Relaxed crystal structures

Ba2MgTeS2 (Pnma), relaxed in r2SCAN+rVV10:
{"group": "Pnma", "cell": {"a": 9.093, "b": 4.558, "c": 17.67}, "sites": [["Ba", "4c", 0.4222, 0.75, 0.2121], ["Ba", "4c", 0.2151, 0.25, 0.4567], ["Mg", "4c", 0.1388, 0.25, 0.137], ["S", "4c", 0.1827, 0.25, 0.2719], ["S", "4c", 0.3761, 0.25, 0.0739], ["Te", "4c", 0.9888, 0.75, 0.0957]]}

CaMgAl2Te2S3 (P3m1), relaxed in r2SCAN+rVV10:
{"group": "P3m1", "cell": {"a": 4.02, "c": 16.34}, "sites": [["S", "1a", 0, 0, 0], ["Ca", "1b", "1/3", "2/3", 0.1007], ["S", "1c", "2/3", "1/3", 0.1935], ["Al", "1c", "2/3", "1/3", 0.3256], ["Te", "1b", "1/3", "2/3", 0.4032], ["Te", "1c", "2/3", "1/3", 0.6257], ["Al", "1b", "1/3", "2/3", 0.7032], ["S", "1b", "1/3", "2/3", 0.8363], ["Mg", "1c", "2/3", "1/3", 0.912]]}

MgAl2TeSeS2 (R3m), relaxed in r2SCAN+rVV10:
{"group": "R3m", "cell": {"a": 3.907, "c": 38.444}, "sites": [["Mg", "3a", 0, 0, 0], ["Al", "3a", 0, 0, 0.757], ["Al", "3a", 0, 0, 0.2429], ["Te", "3a", 0, 0, 0.1246], ["Se", "3a", 0, 0, 0.8826], ["S", "3a", 0, 0, 0.7005], ["S", "3a", 0, 0, 0.2992]]}

Mg2Al2Te2SeS2 (P-3m1), relaxed in r2SCAN+rVV10:
{"group": "P-3m1", "cell": {"a": 3.981, "c": 16.202}, "sites": [["Mg", "2d", "1/3", "2/3", 0.0971], ["Al", "2d", "1/3", "2/3", 0.6916], ["Te", "2d", "1/3", "2/3", 0.3879], ["Se", "1a", 0, 0, 0], ["S", "2d", "1/3", "2/3", 0.8256]]}

MgAl2Te2S2 (C2), relaxed in r2SCAN+rVV10:
{"group": "I2", "cell": {"a": 5.787, "b": 10.71, "c": 6.078, "beta": 87.21}, "sites": [["Mg", "2a", 0, 0, 0], ["Al", "2a", 0, 0.5127, 0], ["Al", "2b", 0.5, 0.2866, 0], ["Te", "4c", 0.2391, 0.1587, 0.2744], ["S", "4c", 0.7511, 0.8927, 0.2898]]}

MgAl2Te2S2 (P-3m1), relaxed in r2SCAN+rVV10:
{"group": "P-3m1", "cell": {"a": 4.019, "c": 13.05}, "sites": [["Mg", "1a", 0, 0, 0], ["S", "2d", "1/3", "2/3", 0.0974], ["Al", "2d", "1/3", "2/3", 0.2637], ["Te", "2d", "1/3", "2/3", 0.6393]]}
